Relaxed structures from a DFT study of an O vacancy near the interface of amorphous Al2O3 on amorphous In3GaZn2O8

They can include metastable forms and reference structures, such as a clean host or a free molecule. Learned potentials proposed many of the starting structures, and made any amorphous part.

A periodic cell (Al52Ga10In30O157Zn20), relaxed in HSE06:
269
Lattice="11 0 0 0 11 0 0 0 26.1985" pbc="T T T"
O 7.512 9.461 0.243
O 0.325 10.052 0.19
In 8.238 3.518 0.392
In 2.563 3.751 0.649
O 5.524 7.172 0.616
Zn 6.909 0.227 0.802
Zn 3.585 0.344 0.768
O 9.224 5.169 1.032
O 5.971 3.192 1.147
Ga 5.731 5.291 1.05
In 3.453 7.465 1.085
O 1.295 7.691 1.129
In 9.353 9.077 1.088
O 3.855 5.218 1.403
In 0.097 5.979 1.434
Zn 0.043 2.421 1.61
O 9.17 2.271 1.727
O 3.257 9.678 1.748
O 3.296 2.04 1.914
Zn 1.316 9.7 1.934
O 1.02 3.993 2.269
O 5.861 0.158 2.438
O 9.433 7.486 2.42
O 0.853 0.786 2.557
O 8.847 10.503 2.574
Zn 8.448 5.726 2.729
In 5.352 2.147 2.805
O 6.508 5.654 2.77
O 3.899 7.267 3.137
Zn 4.101 5.179 3.397
Ga 10.32 0.087 3.495
Ga 2.343 1.517 3.456
Zn 8.866 2.728 3.558
O 0.547 6.497 3.629
O 0.234 9.431 3.619
In 4.253 9.444 3.585
O 7.147 1.995 3.992
O 9.435 4.512 4.059
Ga 10.185 7.731 4.123
O 6.145 8.925 4.133
O 4.702 3.521 4.217
In 7.246 10.702 4.153
O 3.539 0.36 4.304
Zn 2.312 7.087 4.293
In 0.635 4.433 4.35
O 10.019 1.472 4.614
In 6.421 6.916 4.61
O 1.75 2.571 4.837
O 2.632 5.25 4.788
O 8.53 7.153 5.028
O 2.977 8.673 5.232
Zn 1.198 9.433 5.345
O 8.813 10.164 5.595
In 6.325 2.939 5.664
O 6.824 5.04 5.734
O 10.839 8.093 5.9
O 6.362 0.466 6.003
Zn 4.315 0.574 6.087
In 3.208 3.826 6.122
In 8.931 5.046 6.08
Zn 1.18 1.504 6.435
O 0.085 4.827 6.382
O 5.313 7.12 6.382
In 9.093 1.057 6.47
O 4.612 2.39 6.707
O 8.158 2.988 6.774
O 1.296 10.61 6.79
In 8.856 8.443 6.853
Zn 0.389 6.601 7.09
In 3.909 8.334 7.157
Zn 5.786 5.535 7.404
O 10.646 1.768 7.543
O 2.165 2.699 7.62
O 9.369 6.502 7.647
O 4.305 10.367 7.681
O 4.057 4.801 7.851
O 1.834 7.829 7.899
In 6.407 10.847 8.028
O 7.229 8.86 8.112
Ga 1.008 9.549 8.226
O 8.32 0.627 8.421
In 3.888 2.893 8.835
In 0.366 3.147 8.832
O 10.256 9.276 8.841
In 7.775 2.827 8.883
O 6.902 4.869 8.918
O 5.905 1.865 9.054
Zn 8.679 5.676 9.257
O 4.343 8.152 9.328
O 9.489 3.906 9.656
Zn 2.485 7.268 9.72
O 1.833 10.069 9.77
In 3.906 10.195 9.905
O 1.897 3.794 9.999
In 6.571 8.21 9.961
In 9.458 0.12 10.091
O 6.018 10.3 10.249
O 3.509 1.357 10.322
Ga 10.289 8.086 10.344
O 10.854 1.599 10.431
O 8.608 7.266 10.428
In 5.249 4.78 10.536
O 0.675 6.926 10.513
Zn 1.532 0.78 10.633
Zn 6.233 1.222 10.884
O 8.116 1.645 10.916
O 3.326 6.227 11.146
O 6.116 6.565 11.223
O 9.989 9.545 11.541
In 1.655 5.055 11.561
In 9.475 3.008 11.763
Ga 3.501 2.18 12.034
O 3.68 9.584 12.048
Zn 7.977 6.397 12.133
In 4.496 7.518 12.294
O 2.108 1.042 12.489
O 0.003 4.255 12.506
O 8.042 4.497 12.501
O 5.174 1.394 12.657
O 3.088 3.804 12.726
O 6.19 8.681 12.709
Zn 5.318 10.383 12.927
O 10.021 1.498 13.314
Ga 9.942 8.93 13.298
O 8.661 7.607 13.504
In 2.361 9.399 13.647
Ga 0.797 1.315 13.706
O 0.595 8.184 13.732
O 3.389 7.548 13.999
O 5.694 3.947 14.119
Al 7.581 4.227 14.191
Ga 5.894 2.119 14.258
Al 0.088 4.207 14.253
Zn 3.806 4.465 14.355
O 7.685 2.436 14.478
In 7.125 8.603 14.566
O 6.298 10.591 14.64
O 1.157 10.788 14.637
O 1.254 5.416 14.729
O 0.945 2.774 14.778
O 9.392 9.924 14.797
O 9.476 4.537 14.912
Al 0.777 7.063 15.091
In 9.108 1.088 15.206
O 7.278 5.672 15.31
O 3.117 9.449 15.68
O 4.01 5.792 15.829
Al 3.655 7.683 15.846
O 5.185 1.63 15.928
Al 8.961 5.925 15.915
O 10.174 7.236 15.882
O 5.622 7.696 15.888
Al 6.088 0.117 16.299
O 2.952 3.543 16.266
Al 5.744 5.856 16.327
Al 9.736 8.958 16.299
Al 1.807 10.473 16.303
O 1.946 7.101 16.379
Al 2.227 5.244 16.508
Al 1.194 2.613 16.565
O 8.033 8.533 16.594
O 10.328 2.03 16.694
O 7.775 0.428 16.77
O 2.043 1.109 16.872
Al 4.46 2.917 16.979
O 0.251 9.688 16.961
O 0.532 4.262 17.084
O 5.694 4.199 17.181
Al 9.741 3.541 17.439
O 5.467 9.869 17.365
O 8.853 5.119 17.482
Al 6.494 8.279 17.463
O 7.987 2.877 17.849
O 6.608 6.415 17.912
O 3.924 7.761 17.862
Al 7.224 4.464 18.079
O 2.558 10.229 18.207
Al 7.88 1.22 18.346
O 2.472 5.309 18.314
Al 4.077 9.414 18.343
O 4.165 2.047 18.46
Al 2.505 1.115 18.712
Al 0.799 9.601 18.692
O 1.379 2.556 18.761
Al 2.679 6.955 18.838
Al 1.075 4.383 19.016
O 6.426 0.61 19.16
O 10.138 3.471 19.219
O 1.302 7.987 19.168
O 6.768 8.552 19.222
O 10.125 9.088 19.294
O 9.298 0.868 19.354
O 10.993 5.741 19.444
Al 10.851 1.844 19.544
O 0.765 0.203 19.561
Al 7.169 6.816 19.656
O 7.445 4.768 19.839
Al 10.629 7.429 19.901
Al 5.04 1.566 19.967
Al 9.387 5.04 19.954
O 8.881 6.812 19.998
O 4.489 9.395 20.13
Al 6.334 10.007 20.283
Al 9.442 10.351 20.267
O 3.315 0.893 20.39
O 3.398 6.777 20.466
O 1.823 4.303 20.845
O 5.895 6.417 20.852
O 5.873 2.861 20.963
O 7.927 10.219 21.058
Al 4.769 7.783 21.246
O 0.423 1.907 21.269
Al 6.09 4.666 21.309
O 5.528 0.398 21.382
Al 0.917 0.195 21.474
O 2.042 9.832 21.55
Al 3.755 10.504 21.475
O 9.776 4.656 21.635
Al 2.901 5.514 21.579
O 0.084 7.442 21.62
O 10.368 10.423 21.743
O 6.104 8.817 21.94
Al 1.349 3.119 22.061
O 4.315 4.603 22.192
Al 6.46 1.708 22.301
Al 1.645 8.154 22.368
Al 0.052 5.768 22.512
O 3.573 8.24 22.554
Al 7.492 9.587 22.643
O 8.121 2.302 22.692
O 1.835 6.3 22.747
O 7.129 4.866 22.827
O 2.727 2.434 23
Al 8.767 4.104 22.979
O 0.595 4.054 23.308
O 3.934 10.921 23.284
O 0.984 0.422 23.431
Al 10.387 9.986 23.43
Al 4.102 3.429 23.509
O 8.91 8.902 23.457
O 6.979 0.09 23.558
O 5.54 2.405 23.685
O 9.77 5.897 23.767
O 0.684 8.795 23.847
Al 2.614 0.879 23.873
O 4.94 6.421 24.112
Al 6.492 5.76 24.238
Al 4.08 7.893 24.192
Al 8.501 1.504 24.254
Al 5.364 10.799 24.335
Al 9.183 7.386 24.409
O 9.788 0.316 24.553
O 9.304 3.362 24.594
O 7.489 7.119 24.829
O 5.324 9.092 24.792
Al 0.044 3.823 24.945
Al 0.497 0.587 25.343
O 3.972 3.39 25.295
O 2.76 8.045 25.335
O 2.316 0.626 25.548
O 7.425 1.79 25.647
Al 5.647 2.582 25.591
O 6.566 4.619 25.59
Al 0.955 8.397 25.614
O 5.154 0.756 25.818
O 0.398 2.303 25.844
O 10.188 7.789 25.789
Al 6.483 8.211 25.809
O 0.99 4.911 25.962

A periodic cell (Al52Ga10In30O157Zn20), relaxed in HSE06:
269
Lattice="11 0 0 0 11 0 0 0 26.1985" pbc="T T T"
O 7.526 9.461 0.241
O 0.335 10.05 0.203
In 8.229 3.532 0.392
O 5.507 7.172 0.602
In 2.57 3.722 0.67
Zn 6.943 0.233 0.802
Zn 3.606 0.321 0.789
O 9.248 5.166 1.022
Ga 5.723 5.292 1.044
O 5.975 3.195 1.131
In 3.448 7.462 1.109
O 1.296 7.69 1.14
In 9.369 9.079 1.081
O 3.85 5.21 1.412
In 0.113 5.972 1.458
Zn 0.039 2.389 1.632
O 9.161 2.267 1.704
O 3.262 9.658 1.774
O 3.286 2.018 1.937
Zn 1.32 9.713 1.954
O 1.028 3.951 2.3
O 5.864 0.162 2.411
O 9.457 7.481 2.402
O 0.857 0.773 2.588
O 8.854 10.501 2.561
O 6.524 5.659 2.739
Zn 8.457 5.732 2.711
In 5.351 2.14 2.778
O 3.887 7.24 3.169
Zn 4.07 5.152 3.411
Ga 10.308 0.067 3.525
Ga 2.336 1.514 3.503
Zn 8.849 2.732 3.531
O 0.547 6.473 3.642
O 0.24 9.421 3.637
In 4.222 9.408 3.634
O 7.141 1.987 3.971
O 9.427 4.512 4.044
Ga 10.193 7.724 4.112
O 6.142 8.925 4.096
In 7.234 10.707 4.134
O 4.692 3.498 4.19
O 3.503 0.317 4.327
Zn 2.301 7.062 4.342
In 0.618 4.39 4.363
O 10.023 1.506 4.576
In 6.411 6.918 4.57
O 2.612 5.216 4.808
O 1.766 2.537 4.932
O 8.526 7.162 4.997
O 2.952 8.643 5.29
Zn 1.19 9.442 5.378
O 8.838 10.199 5.548
In 6.293 2.95 5.617
O 6.802 5.046 5.679
O 10.829 8.085 5.898
O 6.327 0.448 5.974
Zn 4.312 0.546 6.085
In 8.902 5.035 6.059
In 3.134 3.837 6.206
O 5.3 7.127 6.336
In 9.141 1.097 6.439
O 0.07 4.8 6.38
Zn 1.252 1.484 6.603
O 4.582 2.393 6.681
O 8.121 2.995 6.72
In 8.855 8.452 6.809
O 1.209 10.58 6.858
Zn 0.335 6.575 7.062
In 3.911 8.284 7.223
Zn 5.78 5.557 7.356
O 10.639 1.947 7.492
O 9.332 6.485 7.623
O 4.294 10.351 7.678
O 2.197 2.702 7.822
O 4.046 4.83 7.854
O 1.795 7.74 7.939
In 6.427 10.811 7.991
O 7.256 8.86 8.065
Ga 1.011 9.473 8.289
O 8.346 0.639 8.357
In 4.079 2.825 8.789
In 7.751 2.841 8.822
In 0.316 3.323 8.825
O 6.84 4.866 8.859
O 10.242 9.268 8.863
O 5.953 1.795 9.014
Zn 8.599 5.685 9.236
O 4.471 8.121 9.307
Zn 2.095 6.615 9.533
O 9.368 3.909 9.655
O 1.468 4.709 9.751
O 1.844 10.106 9.766
In 6.559 8.184 9.915
In 3.899 10.119 9.895
In 9.495 0.153 10.023
O 6.012 10.282 10.228
O 3.518 1.397 10.321
O 10.889 1.661 10.336
O 8.525 7.276 10.408
Ga 10.19 8.136 10.404
In 5.01 4.878 10.45
Zn 1.549 0.818 10.582
O 0.569 7.08 10.803
Zn 6.236 1.153 10.866
O 8.103 1.573 10.894
O 3.267 6.222 11.113
O 6.057 6.518 11.213
O 9.869 9.628 11.532
In 9.37 2.959 11.723
In 1.497 5.237 11.806
Ga 3.526 2.166 12.046
O 3.685 9.632 12.05
Zn 7.897 6.395 12.122
In 4.429 7.553 12.195
O 0.004 3.918 12.401
O 2.097 1.065 12.459
O 8.044 4.503 12.524
O 5.195 1.382 12.66
O 3.119 3.825 12.665
O 6.162 8.643 12.7
Zn 5.346 10.365 12.918
O 10.016 1.458 13.34
Ga 9.904 8.997 13.272
O 8.659 7.624 13.465
In 2.365 9.452 13.643
Ga 0.802 1.372 13.682
O 0.577 8.344 13.732
O 1.048 5.578 14.017
O 3.391 7.561 13.96
O 5.704 3.919 14.147
Al 0.022 4.169 14.127
Al 7.583 4.211 14.2
Ga 5.916 2.09 14.262
Zn 3.84 4.476 14.302
O 7.699 2.421 14.486
In 7.107 8.558 14.547
O 6.312 10.559 14.646
O 1.223 10.882 14.658
O 0.997 2.85 14.751
O 9.392 9.934 14.811
O 9.482 4.51 14.919
Al 0.76 7.035 14.903
In 9.131 1.074 15.216
O 7.296 5.671 15.304
O 3.062 9.386 15.708
O 4.048 5.757 15.829
O 10.204 7.218 15.808
Al 3.63 7.634 15.798
O 5.214 1.598 15.936
Al 8.983 5.929 15.892
O 5.623 7.677 15.901
O 1.919 6.88 16.195
Al 6.12 0.088 16.305
O 3.005 3.531 16.286
Al 5.777 5.846 16.329
Al 9.77 8.929 16.262
Al 1.809 10.489 16.313
Al 1.227 2.632 16.526
O 8.067 8.486 16.578
O 10.379 2.066 16.675
Al 2.367 5.194 16.675
O 7.799 0.419 16.782
O 2.054 1.127 16.895
Al 4.517 2.889 16.982
O 0.638 4.309 17.038
O 0.262 9.682 16.963
O 5.732 4.186 17.186
Al 9.774 3.561 17.418
O 5.48 9.839 17.365
O 8.887 5.133 17.469
Al 6.534 8.266 17.456
O 8.03 2.883 17.843
O 3.847 7.737 17.843
O 6.626 6.404 17.919
Al 7.261 4.467 18.08
O 2.57 10.239 18.215
Al 7.899 1.228 18.35
Al 4.074 9.389 18.323
O 2.533 5.307 18.432
O 4.192 2.047 18.469
Al 2.526 1.129 18.723
Al 0.81 9.611 18.696
O 1.412 2.578 18.8
Al 2.697 6.964 18.937
Al 1.091 4.381 19.074
O 6.444 0.61 19.152
O 10.185 3.495 19.197
O 1.311 7.992 19.168
O 6.791 8.544 19.217
O 10.144 9.098 19.314
O 9.318 0.889 19.36
O 0.014 5.756 19.445
Al 10.876 1.856 19.549
O 0.777 0.215 19.567
Al 7.186 6.813 19.665
O 7.479 4.765 19.84
Al 10.642 7.44 19.915
Al 5.06 1.559 19.975
Al 9.411 5.048 19.963
O 8.899 6.816 20.014
O 4.501 9.376 20.12
Al 6.347 10 20.273
Al 9.459 10.369 20.273
O 3.331 0.893 20.398
O 3.409 6.789 20.54
O 1.812 4.327 20.899
O 5.905 6.407 20.851
O 5.898 2.853 20.97
O 7.939 10.224 21.05
O 0.428 1.916 21.28
Al 6.108 4.656 21.318
Al 4.796 7.781 21.284
O 5.544 0.386 21.375
Al 0.929 0.203 21.483
O 2.047 9.834 21.547
Al 3.767 10.494 21.474
O 9.809 4.647 21.637
Al 2.914 5.514 21.642
O 0.117 7.435 21.628
O 10.377 10.436 21.753
O 6.132 8.809 21.939
Al 1.345 3.118 22.095
O 4.331 4.588 22.206
Al 6.484 1.693 22.312
Al 1.664 8.166 22.39
Al 0.075 5.769 22.53
O 3.591 8.278 22.574
Al 7.51 9.596 22.639
O 8.141 2.311 22.701
O 7.147 4.871 22.828
O 1.853 6.315 22.801
O 2.731 2.432 23.015
Al 8.792 4.125 22.991
O 0.605 4.061 23.342
O 3.949 10.928 23.281
O 0.998 0.427 23.438
Al 10.399 9.995 23.438
O 6.982 0.091 23.547
Al 4.114 3.414 23.519
O 8.925 8.908 23.455
O 5.552 2.395 23.686
O 9.758 5.898 23.755
Al 2.629 0.873 23.886
O 0.7 8.81 23.857
O 4.951 6.437 24.073
Al 6.499 5.771 24.233
Al 4.087 7.903 24.21
Al 8.538 1.534 24.266
Al 5.375 10.802 24.336
Al 9.186 7.391 24.408
O 9.804 0.323 24.564
O 9.323 3.362 24.606
O 7.492 7.129 24.831
O 5.332 9.098 24.8
Al 0.06 3.815 24.979
O 3.98 3.38 25.302
O 2.766 8.043 25.35
Al 0.516 0.58 25.357
O 2.335 0.605 25.559
O 7.434 1.794 25.64
Al 5.653 2.566 25.589
O 6.57 4.636 25.585
Al 0.964 8.396 25.625
O 5.16 0.753 25.82
O 10.2 7.792 25.778
Al 6.487 8.217 25.818
O 0.423 2.294 25.864
O 1.006 4.901 25.994
